Relaxed structures: P-6m2 TaN(10-10) on Pnna GeAsSe(001)

13 cells of TaN(10-10) on 2 of GeAsSe(001), with [2-429] along [100]; the film is strained by −1.9% and −3.6% in the plane and +1.4% along its normal. The learned potential PET-MAD placed the film on the substrate, for up to three pairs of terminations. DFT then relaxed up to 6 Å on each side of the interface, with the rest of the substrate held and the rest of the film rigid, and the same atoms of each slab alone.

The interface (32 As, 32 Ge, 65 N, 32 Se and 65 Ta atoms), relaxed in r2SCAN+rVV10:
226
Lattice="10.1823 0 0 0 10.1889 0 0 0 50.4" pbc="T T F"
Se 4.739 1.583 7.678
Se 9.83 1.583 7.678
Se 2.9 8.609 7.676
Se 7.992 8.609 7.676
As 2.148 4.232 7.954
As 7.239 4.232 7.954
As 0.402 5.965 7.953
As 5.493 5.965 7.953
Ge 3.823 0 9.161
Ge 8.914 0 9.161
Ge 1.03 2.556 9.352
Ge 6.122 2.556 9.352
Ge 1.521 7.64 9.354
Ge 6.612 7.64 9.354
Ge 3.821 5.096 9.557
Ge 8.912 5.096 9.557
As 2.145 0.879 10.753
As 7.237 0.879 10.753
As 0.406 9.315 10.758
As 5.497 9.315 10.758
Se 4.718 3.491 11.032
Se 9.809 3.491 11.032
Se 2.925 6.698 11.032
Se 8.016 6.698 11.032
Se 2.181 3.502 13.655
Se 7.272 3.502 13.655
Se 0.365 6.687 13.655
Se 5.456 6.687 13.655
As 4.691 0.873 13.89
As 9.783 0.873 13.89
As 2.945 9.316 13.89
As 8.037 9.316 13.89
Ge 1.273 5.094 15.141
Ge 6.364 5.094 15.141
Ge 3.595 2.547 15.317
Ge 8.687 2.547 15.317
Ge 4.041 7.642 15.317
Ge 9.133 7.642 15.317
Ge 1.273 0 15.492
Ge 6.364 0 15.492
As 4.691 4.222 16.743
As 9.783 4.222 16.743
As 2.945 5.967 16.743
As 8.037 5.967 16.743
Se 2.181 1.592 16.978
Se 7.272 1.592 16.978
Se 0.365 8.597 16.978
Se 5.456 8.597 16.978
Se 4.726 1.592 19.577
Se 9.818 1.592 19.577
Se 2.91 8.597 19.577
Se 8.002 8.597 19.577
As 2.146 4.222 19.812
As 7.237 4.222 19.812
As 0.4 5.967 19.812
As 5.491 5.967 19.812
Ge 3.818 0 21.063
Ge 8.909 0 21.063
Ge 1.05 2.547 21.238
Ge 6.141 2.547 21.238
Ge 1.496 7.642 21.238
Ge 6.587 7.642 21.238
Ge 3.818 5.094 21.414
Ge 8.909 5.094 21.414
As 2.146 0.873 22.665
As 7.237 0.873 22.665
As 0.4 9.316 22.665
As 5.491 9.316 22.665
Se 4.726 3.502 22.9
Se 9.818 3.502 22.9
Se 2.91 6.687 22.9
Se 8.002 6.687 22.9
Se 2.157 3.507 25.469
Se 7.283 3.508 25.47
Se 0.344 6.672 25.467
Se 5.466 6.669 25.466
As 4.674 0.879 25.709
As 9.777 0.868 25.69
As 2.952 9.301 25.708
As 8.033 9.314 25.69
Ge 1.261 5.098 26.962
Ge 6.363 5.082 26.962
Ge 3.569 2.552 27.124
Ge 8.705 2.556 27.123
Ge 4.056 7.627 27.122
Ge 9.105 7.624 27.12
Ge 6.372 0.013 27.284
Ge 1.255 10.166 27.283
As 4.679 4.216 28.549
As 2.944 5.965 28.548
As 9.778 4.221 28.575
As 8.031 5.959 28.573
Se 2.161 1.56 28.766
Se 7.321 1.574 28.779
Se 0.31 8.601 28.776
Se 5.467 8.615 28.763
N 6.957 0.408 31.799
N 3.055 1.2 31.821
N 9.315 1.982 31.782
N 5.394 2.762 31.799
N 1.493 3.553 31.786
N 7.743 4.33 31.775
N 3.833 5.119 31.8
N 10.102 5.908 31.774
N 6.171 6.685 31.787
N 2.27 7.476 31.797
N 8.53 8.256 31.783
N 4.609 9.038 31.82
N 0.706 9.83 31.797
Ta 8.923 0.025 32.424
Ta 5.006 0.807 32.446
Ta 1.09 1.594 32.432
Ta 7.355 2.375 32.425
Ta 3.442 3.16 32.442
Ta 9.707 3.943 32.41
Ta 5.789 4.726 32.428
Ta 1.875 5.512 32.427
Ta 8.139 6.295 32.41
Ta 4.223 7.079 32.442
Ta 0.309 7.864 32.423
Ta 6.573 8.644 32.434
Ta 2.658 9.431 32.445
N 3.832 0.025 34.202
N 10.098 0.81 34.186
N 6.183 1.592 34.192
N 2.264 2.378 34.194
N 8.531 3.16 34.179
N 4.616 3.943 34.192
N 0.698 4.729 34.18
N 6.966 5.51 34.18
N 3.048 6.295 34.191
N 9.315 7.078 34.179
N 5.4 7.86 34.194
N 1.481 8.647 34.191
N 7.749 9.428 34.187
Ta 8.923 5.119 35.047
Ta 1.872 0.418 35.058
Ta 8.141 1.2 35.053
Ta 4.224 1.985 35.06
Ta 0.305 2.77 35.051
Ta 6.575 3.551 35.053
Ta 2.656 4.337 35.056
Ta 5.008 5.901 35.056
Ta 1.089 6.687 35.052
Ta 7.359 7.468 35.051
Ta 3.44 8.254 35.06
Ta 9.706 9.038 35.052
Ta 5.792 9.82 35.059
N 6.965 0.417 36.774
N 3.049 1.2 36.774
N 9.315 1.984 36.774
N 5.399 2.768 36.774
N 1.482 3.552 36.774
N 7.748 4.335 36.774
N 3.832 5.119 36.774
N 10.098 5.903 36.774
N 6.182 6.687 36.774
N 2.265 7.47 36.774
N 8.531 8.254 36.774
N 4.615 9.038 36.774
N 0.699 9.822 36.774
Ta 8.922 0.025 37.641
Ta 5.006 0.809 37.641
Ta 1.09 1.593 37.641
Ta 7.356 2.377 37.641
Ta 3.44 3.16 37.641
Ta 9.706 3.944 37.641
Ta 5.79 4.728 37.641
Ta 1.873 5.511 37.641
Ta 8.139 6.295 37.641
Ta 4.223 7.079 37.641
Ta 0.307 7.863 37.641
Ta 6.573 8.646 37.641
Ta 2.656 9.43 37.641
N 3.829 0.026 39.337
N 10.095 0.81 39.337
N 6.179 1.594 39.337
N 2.262 2.377 39.337
N 8.528 3.161 39.337
N 4.612 3.945 39.337
N 0.696 4.729 39.337
N 6.962 5.512 39.337
N 3.046 6.296 39.337
N 9.312 7.08 39.337
N 5.395 7.864 39.337
N 1.479 8.647 39.337
N 7.745 9.431 39.337
Ta 1.873 0.419 40.204
Ta 8.139 1.203 40.204
Ta 4.223 1.986 40.204
Ta 0.306 2.77 40.204
Ta 6.573 3.554 40.204
Ta 2.656 4.338 40.204
Ta 8.922 5.122 40.204
Ta 5.006 5.905 40.204
Ta 1.09 6.689 40.204
Ta 7.356 7.473 40.204
Ta 3.439 8.257 40.204
Ta 9.706 9.04 40.204
Ta 5.789 9.824 40.204
N 6.961 0.42 41.893
N 3.045 1.203 41.893
N 9.311 1.987 41.893
N 5.394 2.771 41.893
N 1.478 3.555 41.893
N 7.744 4.338 41.893
N 3.828 5.122 41.893
N 10.094 5.906 41.893
N 6.178 6.69 41.893
N 2.261 7.473 41.893
N 8.527 8.257 41.893
N 4.611 9.041 41.893
N 0.695 9.825 41.893
Ta 8.921 0.03 42.781
Ta 5.005 0.814 42.781
Ta 1.089 1.597 42.781
Ta 7.355 2.381 42.781
Ta 3.439 3.165 42.781
Ta 9.705 3.949 42.781
Ta 5.789 4.732 42.781
Ta 1.872 5.516 42.781
Ta 8.138 6.3 42.781
Ta 4.222 7.084 42.781
Ta 0.306 7.867 42.781
Ta 6.572 8.651 42.781
Ta 2.655 9.435 42.781

The strained slab of P-6m2 TaN(10-10) alone (65 N and 65 Ta atoms), relaxed in r2SCAN+rVV10:
130
Lattice="10.1823 0 0 0 10.1889 0 0 0 24" pbc="T T F"
N 6.964 0.417 6.499
N 3.047 1.201 6.499
N 9.313 1.985 6.499
N 5.397 2.768 6.499
N 1.481 3.552 6.499
N 7.747 4.336 6.5
N 3.831 5.12 6.499
N 10.097 5.903 6.5
N 6.18 6.687 6.5
N 2.264 7.471 6.499
N 8.53 8.255 6.499
N 4.614 9.038 6.499
N 0.698 9.822 6.499
Ta 8.922 0.026 7.137
Ta 5.006 0.809 7.137
Ta 1.089 1.593 7.137
Ta 7.356 2.377 7.137
Ta 3.439 3.16 7.137
Ta 9.705 3.944 7.137
Ta 5.789 4.728 7.137
Ta 1.873 5.512 7.137
Ta 8.139 6.296 7.137
Ta 4.223 7.079 7.137
Ta 0.306 7.863 7.137
Ta 6.572 8.647 7.137
Ta 2.656 9.431 7.137
N 3.83 0.025 8.898
N 10.096 0.809 8.898
N 6.18 1.593 8.898
N 2.264 2.377 8.898
N 8.53 3.16 8.898
N 4.613 3.944 8.898
N 0.697 4.728 8.898
N 6.963 5.512 8.898
N 3.047 6.295 8.898
N 9.313 7.079 8.898
N 5.397 7.863 8.898
N 1.48 8.647 8.898
N 7.746 9.431 8.898
Ta 1.872 0.417 9.763
Ta 8.138 1.201 9.763
Ta 4.222 1.985 9.763
Ta 0.306 2.768 9.763
Ta 6.572 3.552 9.763
Ta 2.655 4.336 9.763
Ta 8.921 5.12 9.763
Ta 5.005 5.904 9.763
Ta 1.089 6.687 9.763
Ta 7.355 7.471 9.763
Ta 3.439 8.255 9.763
Ta 9.705 9.039 9.763
Ta 5.788 9.822 9.763
N 6.963 0.418 11.48
N 3.047 1.202 11.48
N 9.313 1.986 11.48
N 5.396 2.769 11.48
N 1.48 3.553 11.48
N 7.746 4.337 11.48
N 3.83 5.12 11.48
N 10.096 5.904 11.48
N 6.18 6.688 11.48
N 2.263 7.472 11.48
N 8.529 8.255 11.48
N 4.613 9.039 11.48
N 0.697 9.823 11.48
Ta 8.92 0.027 12.347
Ta 5.004 0.81 12.347
Ta 1.088 1.594 12.347
Ta 7.354 2.378 12.347
Ta 3.438 3.162 12.347
Ta 9.704 3.945 12.347
Ta 5.787 4.729 12.347
Ta 1.871 5.513 12.347
Ta 8.137 6.297 12.347
Ta 4.221 7.08 12.347
Ta 0.305 7.864 12.347
Ta 6.571 8.648 12.347
Ta 2.654 9.432 12.347
N 3.827 0.028 14.043
N 10.093 0.811 14.043
N 6.177 1.595 14.043
N 2.26 2.379 14.043
N 8.526 3.163 14.043
N 4.61 3.946 14.043
N 0.694 4.73 14.043
N 6.96 5.514 14.043
N 3.044 6.298 14.043
N 9.31 7.081 14.043
N 5.393 7.865 14.043
N 1.477 8.649 14.043
N 7.743 9.433 14.043
Ta 1.871 0.42 14.91
Ta 8.137 1.204 14.91
Ta 4.221 1.988 14.91
Ta 0.304 2.772 14.91
Ta 6.57 3.555 14.91
Ta 2.654 4.339 14.91
Ta 8.92 5.123 14.91
Ta 5.004 5.907 14.91
Ta 1.088 6.691 14.91
Ta 7.354 7.474 14.91
Ta 3.437 8.258 14.91
Ta 9.703 9.042 14.91
Ta 5.787 9.825 14.91
N 6.959 0.421 16.599
N 3.042 1.205 16.599
N 9.309 1.989 16.599
N 5.392 2.772 16.599
N 1.476 3.556 16.599
N 7.742 4.34 16.599
N 3.826 5.124 16.599
N 10.092 5.907 16.599
N 6.176 6.691 16.599
N 2.259 7.475 16.599
N 8.525 8.259 16.599
N 4.609 9.042 16.599
N 0.693 9.826 16.599
Ta 8.919 0.031 17.488
Ta 5.003 0.815 17.488
Ta 1.087 1.599 17.488
Ta 7.353 2.382 17.488
Ta 3.437 3.166 17.488
Ta 9.703 3.95 17.488
Ta 5.786 4.734 17.488
Ta 1.87 5.517 17.488
Ta 8.136 6.301 17.488
Ta 4.22 7.085 17.488
Ta 0.304 7.869 17.488
Ta 6.57 8.652 17.488
Ta 2.653 9.436 17.488
